Relaxed structures: SbI3 on HfSSe

In the stack, the two sheets are strained by up to about 3% to share a cell.

The stack (Hf13I18S13Sb6Se13), relaxed in r2SCAN+rVV10:
63
Lattice="13.0956 0 0 6.5478 11.3411 0 0 0 24.145" pbc="T T F"
S 7.552 0.291 6.976
S 4.032 1.163 6.974
S 13.602 2.037 6.968
S 10.072 2.911 6.971
S 6.548 3.781 6.981
S 3.023 4.654 6.978
S 12.595 5.53 6.975
S 9.067 6.398 6.978
S 5.54 7.267 6.974
S 15.105 8.143 6.975
S 11.585 9.011 6.976
S 8.063 9.884 6.971
S 17.626 10.757 6.968
Hf 0 -0.001 8.374
Hf 9.57 0.874 8.382
Hf 6.044 1.744 8.392
Hf 2.519 2.616 8.386
Hf 12.091 3.491 8.381
Hf 8.564 4.363 8.389
Hf 5.036 5.235 8.392
Hf 14.607 6.107 8.391
Hf 11.081 6.979 8.393
Hf 7.554 7.852 8.388
Hf 17.122 8.724 8.383
Hf 13.598 9.597 8.391
Hf 10.075 10.466 8.388
Se 2.011 0.575 10.01
Se 11.59 1.454 9.998
Se 8.064 2.33 10.019
Se 4.533 3.197 10.025
Se 14.108 4.066 10.013
Se 10.584 4.94 10.016
Se 7.051 5.817 10.026
Se 16.62 6.693 10.02
Se 13.096 7.561 10.028
Se 9.565 8.431 10.022
Se 6.037 9.309 10.006
Se 15.613 10.186 10.012
Se 12.085 11.05 10.023
I 6.854 1.349 13.607
I 2.563 1.48 13.614
I 11.147 1.467 13.629
I 13.396 5.142 13.617
I 4.611 5.246 13.608
I 9.101 5.252 13.611
I 6.872 8.908 13.618
I 11.162 9.035 13.606
I 15.659 9.016 13.617
Sb 4.681 0.167 15.366
Sb 9.041 0.172 15.372
Sb 2.496 3.947 15.367
Sb 11.223 3.959 15.371
Sb 4.67 7.726 15.369
Sb 9.036 7.733 15.367
I 9.106 2.649 17.121
I 4.606 2.653 17.12
I 13.406 2.769 17.12
I 11.158 6.428 17.122
I 15.659 6.435 17.121
I 6.86 6.549 17.121
I 9.107 10.211 17.121
I 17.702 10.212 17.12
I 13.402 10.329 17.121
